Relaxed structures: amorphous Al84Hf11Ba5 oxide

A learned potential made each cell by melting and quenching, and DFT then relaxed it at 0 K.

A cell of the glass, with its volume free (Al32Ba2Hf5O60), relaxed in r2SCAN+rVV10:
99
Lattice="10.4742 0 0 0 10.4742 0 0 0 10.4742" pbc="T T T"
O 2.787 5.1 0.033
Hf 3.65 3.169 0.173
O 5.425 9.237 0.336
O 2.191 10.449 0.348
O 6.192 6.576 0.439
Al 5.769 0.451 0.811
O 8.25 8.626 0.753
Al 0.484 9.88 0.838
O 9.78 0.659 1.005
O 8.968 2.93 0.989
O 9.893 5.711 1.043
Al 3.871 8.571 1.026
O 4.339 1.433 1.095
Al 8.158 1.235 1.359
O 1.965 2.555 1.549
Al 8.65 4.6 1.668
Al 2.947 5.619 1.724
O 4.065 6.977 1.782
Al 2.753 0.888 1.88
O 0.858 8.486 1.945
O 4.085 4.272 2.034
Al 5.757 6.304 2.141
Al 0.212 6.83 2.111
O 6.864 0.203 2.209
O 7.041 4.939 2.374
Hf 0.06 2.172 2.495
Al 8.023 8.533 2.457
O 1.145 0.348 2.601
O 3.444 9.56 2.561
O 1.632 6.034 2.733
O 6.491 7.781 2.877
O 9.206 7.238 3.021
O 8.607 1.641 3.105
O 9.727 4.088 3.13
Al 3.865 3.179 3.384
Al 1.604 9.382 3.472
O 3.45 1.445 3.581
Al 6.44 4.521 3.986
O 5.338 5.901 4.035
O 8.356 9.377 3.981
Al 7.616 0.519 4.07
O 5.455 3.11 4.173
Al 4.208 10.146 4.236
O 0.63 1.963 4.447
O 2.733 3.773 4.545
Al 5.978 7.489 4.559
O 5.842 0.475 4.736
Al 9.438 4.456 4.826
O 0.734 8.587 4.837
Hf 9.359 7.793 4.973
O 4.686 8.553 4.99
O 2.545 10.108 5.023
O 7.689 4.368 5.115
Al 2.294 2.184 5.186
O 10.08 5.999 5.318
Ba 2.439 6.167 5.267
O 8.513 0.938 5.648
Al 5.425 1.998 5.553
O 7.313 7.346 5.727
Al 10.199 1.76 5.968
O 3.802 1.802 6.192
O 9.539 3.395 6.269
Al 1.508 9.61 6.425
O 0.059 0.153 6.793
O 1.36 2.365 6.759
Al 7.801 3.6 6.841
O 6.367 2.531 6.873
O 9.187 8.478 7.014
Al 8.767 10.238 6.986
Al 7.934 6.911 7.404
O 7.283 5.192 7.537
O 1.578 8.105 7.497
O 1.968 5.099 7.588
Ba 5.123 9.041 7.595
O 2.598 10.383 7.823
Al 3.441 1.478 7.897
O 7.359 10.396 7.963
Al 1.324 3.553 8.055
O 4.565 6.288 8.312
O 9.383 6.517 8.329
O 8.18 2.552 8.376
Al 0.021 7.902 8.446
Al 6.696 1.482 8.521
O 4.948 1.053 8.677
O 6.939 7.578 8.713
O 2.655 2.688 8.95
Hf 2.66 6.363 8.944
O 0.008 3.929 9.209
Hf 6.175 5.431 9.22
Al 2.077 9.553 9.289
O 0.321 9.311 9.547
Al 8.912 3.269 9.725
Al 9.92 5.621 9.744
O 0.824 6.778 9.697
O 5.327 3.771 9.836
O 3.15 8.25 9.872
O 8.15 4.834 10.102
O 7.024 1.306 10.399
Al 6.848 8.138 10.375

A cell of the glass, with its volume free (Al34Ba2Hf4O61), relaxed in r2SCAN+rVV10:
101
Lattice="10.602 0 0 0 10.602 0 0 0 10.602" pbc="T T T"
O 6.257 1.674 0.149
O 10.541 5.551 0.223
O 5.752 6.594 0.178
O 2.054 9.543 0.162
Al 6.778 10.53 0.207
O 7.296 8.738 0.404
O 6.47 4.122 0.601
O 10.086 8.821 0.726
O 2.075 1.511 0.819
Al 2.573 3.258 0.759
O 8.644 2.779 0.959
Al 9.206 4.523 1.034
Al 5.662 8.225 0.989
O 1.802 7.334 1.208
O 8.158 0.217 1.441
Al 5.334 3.02 1.443
O 5.475 10.007 1.411
Al 6.301 5.654 1.55
Al 1.098 8.944 1.509
Al 1.015 5.725 1.61
Al 8.55 9.112 1.56
O 2.492 4.746 1.751
O 8.126 5.571 2.047
O 0.023 4.059 2.117
Al 8.111 1.757 2.253
O 3.6 2.67 2.359
O 5.18 4.632 2.547
Al 2.478 1.123 2.554
O 5.889 7.323 2.558
O 6.314 1.957 2.651
O 1.395 10.079 2.775
Al 5.642 0.303 2.917
O 8.4 8.265 3.045
O 0.1 6.453 3.084
Al 3.554 4.361 3.215
O 3.901 0.308 3.33
Al 8.936 6.64 3.264
Al 10.559 3.015 3.495
O 8.954 2.359 3.638
O 1.193 1.744 3.679
O 6.78 10.165 4.031
O 2.653 5.616 4.217
Al 0.671 0.074 4.346
Ba 6.975 4.04 4.423
Hf 6.561 7.913 4.43
Al 0.926 5.846 4.531
O 9.649 10.315 4.542
O 7.957 6.384 4.699
O 0.296 4.174 4.835
Al 3.598 10.212 4.892
O 4.214 3.895 5.049
O 4.738 8.927 5.052
Al 8.105 10.278 5.245
O 1.9 9.956 5.435
O 5.33 6.533 5.573
Al 3.718 5.557 5.702
O 3.547 1.092 5.907
O 6.175 2.178 5.94
O 0.43 6.82 5.859
Al 4.504 2.51 6.142
O 7.528 8.83 6.174
O 8.623 3.4 6.541
O 3.066 7.043 6.535
O 0.579 1.46 6.561
Al 4.477 8.04 6.555
Hf 10.561 3.41 6.708
O 8.173 0.546 6.842
Al 2.38 0.234 6.973
O 2.463 4.716 6.995
Al 7.48 2.141 7.063
O 3.66 9.555 7.437
Hf 1.377 6.61 7.516
Ba 7.713 6.023 7.59
O 4.218 2.666 7.892
O 0.046 5.093 7.921
Al 7.983 9.589 7.891
O 5.466 7.925 8.034
Al 0.018 1.008 8.241
O 5.145 5.256 8.415
O 1.695 0.547 8.583
O 6.824 2.596 8.619
O 8.704 8.071 8.567
O 10.299 2.648 8.684
Hf 3.422 4.332 8.738
Al 4.862 9.545 8.794
O 9.622 10.326 8.842
O 0.985 7.973 8.995
O 6.576 10.194 8.968
Al 5.173 2.001 9.31
O 3.013 6.39 9.299
Al 4.859 6.777 9.283
O 4.212 0.494 9.538
Al 10.55 4.28 9.503
Al 10.029 8.704 9.499
O 8.713 4.417 9.794
O 1.727 3.832 9.867
Al 2.551 0.442 10.105
Al 7.521 3.136 10.191
Al 2.455 7.862 10.204
O 4.28 8.415 10.173
O 4.171 3.156 10.46

A cell of the glass, with its volume free (Al32Ba2Hf5O60), relaxed in r2SCAN+rVV10:
99
Lattice="10.3698 0 0 0 10.3698 0 0 0 10.3698" pbc="T T T"
O 7.252 4.281 0.091
O 1.041 4.72 0.364
O 5.85 7.464 0.424
O 2.19 9.773 0.525
O 1.191 2.232 0.648
Al 0.789 0.507 0.708
Al 8.188 2.88 0.663
Hf 7.421 6.267 0.689
O 6.12 10.099 0.674
O 9.311 0.317 0.84
Al 4.83 8.876 0.874
Al 0.056 6.191 1.112
O 3.836 4.8 1.23
O 0.883 7.768 1.161
Al 7.612 0.355 1.499
O 3.471 7.647 1.456
Al 0.75 3.515 1.988
O 8.851 7.005 1.968
O 9.34 3.126 2.07
O 7.188 2.05 2.15
Al 2.352 9.115 2.184
Ba 4.341 2.459 2.296
Al 4.233 6.152 2.258
O 4.103 9.788 2.36
O 6.045 5.965 2.451
O 0.961 0.073 2.596
O 0.374 5.219 2.618
O 7.959 9.559 2.779
Hf 9.924 8.546 2.865
O 1.79 2.743 3.153
Al 8.118 2.951 3.452
O 1.661 8.305 3.596
O 8.085 4.759 3.833
O 3.525 6.025 3.833
Al 1.54 1.249 4.003
Al 6.828 6.018 4.025
Al 9.796 5.387 4.091
Al 4.341 9.944 4.075
O 9.794 7.118 4.423
Al 7.372 9.422 4.448
O 5.89 0.14 4.604
O 3.08 0.628 4.556
Al 2.679 7.306 4.604
O 6.802 7.756 4.607
O 9.543 9.479 4.671
O 8.213 1.876 4.861
O 5.67 3.056 4.89
O 4.144 8.388 4.921
O 10.279 4.414 5.386
O 0.55 1.442 5.457
O 5.84 5.715 5.468
Al 9.322 0.636 5.67
Al 5.38 7.396 5.808
Al 0 8.192 5.804
O 1.644 7.412 6.04
Hf 6.411 1.679 6.15
O 7.744 10.074 6.117
Hf 4.642 4.252 6.248
O 2.738 4.392 6.213
Al 1.077 4.313 6.598
O 0.412 9.76 6.81
O 4.66 2.369 7.102
O 3.928 6.908 7.059
Ba 3.478 9.721 7.168
Al 0.764 1.177 7.332
O 9.518 7.647 7.336
O 6.082 8.091 7.309
O 9.195 1.323 7.434
O 7.185 2.964 7.588
Al 7.255 9.357 7.642
O 0.51 3.044 7.725
Al 2.189 6.777 7.676
Al 9.003 3.073 7.787
O 8.647 4.795 7.831
O 2.385 1.306 7.914
O 0.882 5.589 7.862
O 6.081 0.287 7.984
O 5.247 4.861 8.166
Al 9.597 6.159 8.289
Al 10.283 9.042 8.368
Al 3.617 2.329 8.552
Al 6.981 4.56 8.573
O 1.454 8.154 8.688
Hf 5.13 6.955 8.807
O 8.527 9.475 8.841
O 7.042 6.339 9.026
O 2.632 3.637 9.142
O 0.364 0.307 9.193
Al 9.014 0.787 9.393
O 3.037 6.428 9.412
O 4.127 8.725 9.538
Al 5.908 0.838 9.648
O 9.425 2.793 9.628
Al 0.881 3.224 9.558
O 4.544 1.816 9.925
O 9.376 6.283 10.039
O 7.479 1.497 10.056
Al 2.422 8.109 10.202
Al 2.783 4.93 10.267

A cell of the glass, with its volume free (Al34Ba2Hf4O61), relaxed in r2SCAN+rVV10:
101
Lattice="10.5996 0 0 0 10.5996 0 0 0 10.5996" pbc="T T T"
Al 5.076 4.809 0.044
Al 9.677 8.661 0.03
Al 10.225 4.299 0.2
Al 4.092 9.746 0.347
O 3.556 3.431 0.468
O 4.574 0.813 0.809
O 10.493 2.632 0.789
O 2.49 7.099 0.796
O 5.318 8.613 0.821
Al 7.933 5.406 0.889
O 2.332 9.813 0.861
O 9.684 5.564 1.318
O 4.809 5.548 1.723
O 9.78 8.496 1.777
Al 3.043 3.376 2.142
O 7.195 4.271 2.12
Al 3.264 6.366 2.135
O 7.566 6.711 2.244
Hf 1 9.457 2.286
Al 5.306 1.176 2.379
O 7.036 1.326 2.351
Al 0.024 2.101 2.414
O 2.301 4.924 2.609
Al 6.239 5.635 2.8
O 4.474 2.645 2.911
O 1.715 2.342 2.959
O 10.475 0.442 3.078
Al 7.538 2.817 3.065
Hf 9.7 6.696 3.054
Ba 7.229 9.219 3.104
O 0.942 7.634 3.208
O 9.328 2.807 3.374
O 5.017 10.463 3.494
O 3.672 7.2 3.672
O 2.38 9.623 3.836
O 10.56 5.119 3.973
Al 1.701 4.862 4.38
O 6.528 3.12 4.472
O 5.787 5.685 4.491
Al 2.096 7.846 4.526
Al 3.766 10.477 4.65
Al 1.874 2.023 4.745
Al 4.721 2.991 4.741
O 3.477 4.275 4.742
O 8.725 7.179 4.668
Al 9.904 0.64 4.842
Al 9.829 3.694 4.935
Al 4.025 5.984 5.044
O 3.516 1.617 5.087
O 8.758 10.017 5.091
O 1.022 3.418 5.341
O 2.197 6.254 5.35
O 0.986 0.689 5.55
O 8.47 4.592 5.505
Al 6.712 4.578 5.672
O 9.331 2.053 5.77
O 1.069 8.475 5.87
Al 8.812 6.285 6.228
O 3.433 9.831 6.292
O 5.302 3.717 6.443
O 5.72 0.889 6.538
Al 1.671 9.966 6.535
O 4.463 6.724 6.622
O 6.462 8.937 6.617
Al 8.198 9.396 6.601
O 7.127 5.987 6.861
O 10.373 5.822 6.967
Al 6.075 7.304 7.078
O 9.014 7.977 7.212
Al 8.856 1.833 7.443
Al 5.679 2.362 7.454
Hf 0.397 7.552 7.589
O 8.508 0.076 7.81
Hf 4.974 10.158 7.762
O 7.348 2.617 8.039
Ba 1.998 3.485 8.141
O 1.064 9.663 8.123
Al 3.921 6.656 8.332
O 4.362 1.881 8.54
O 10.084 2.395 8.518
O 2.217 6.947 8.498
O 5.379 7.763 8.693
O 4.186 5.233 9.219
O 3.5 9.824 9.26
O 6.111 10.486 9.314
Al 7.799 10.47 9.456
O 1.601 1.391 9.683
O 0.048 7.531 9.733
Al 1.76 10.263 9.673
Al 7.601 2.835 9.798
Al 10.41 1.446 9.985
O 1.002 4.891 9.998
Al 1.51 6.541 10.114
O 7.962 8.78 10.143
O 8.434 1.308 10.234
O 8.548 4.209 10.246
Al 4.477 2.158 10.264
Al 6.331 7.812 10.262
O 5.962 3.21 10.353
O 6.586 6.053 10.478
O 10.518 10.237 10.504
